Relaxed crystal structures

Sc3HfIr4 (P4/mmm), relaxed in r2SCAN:
{"group": "P4/mmm", "cell": {"a": 3.149, "c": 13.594}, "sites": [["Sc", "1a", 0, 0, 0], ["Sc", "2g", 0, 0, 0.2448], ["Hf", "1b", 0, 0, 0.5], ["Ir", "2h", 0.5, 0.5, 0.1242], ["Ir", "2h", 0.5, 0.5, 0.3764]]}

Ir4BeAl3 (P4/mmm), relaxed in r2SCAN:
{"group": "P4/mmm", "cell": {"a": 2.943, "c": 11.785}, "sites": [["Ir", "2g", 0, 0, 0.1157], ["Ir", "2g", 0, 0, 0.372], ["Be", "1c", 0.5, 0.5, 0], ["Al", "1d", 0.5, 0.5, 0.5], ["Al", "2h", 0.5, 0.5, 0.2395]]}

Ir4BeGa3 (P4/mmm), relaxed in r2SCAN:
{"group": "P4/mmm", "cell": {"a": 2.966, "c": 11.902}, "sites": [["Ir", "2g", 0, 0, 0.1146], ["Ir", "2g", 0, 0, 0.3714], ["Be", "1c", 0.5, 0.5, 0], ["Ga", "1d", 0.5, 0.5, 0.5], ["Ga", "2h", 0.5, 0.5, 0.2382]]}
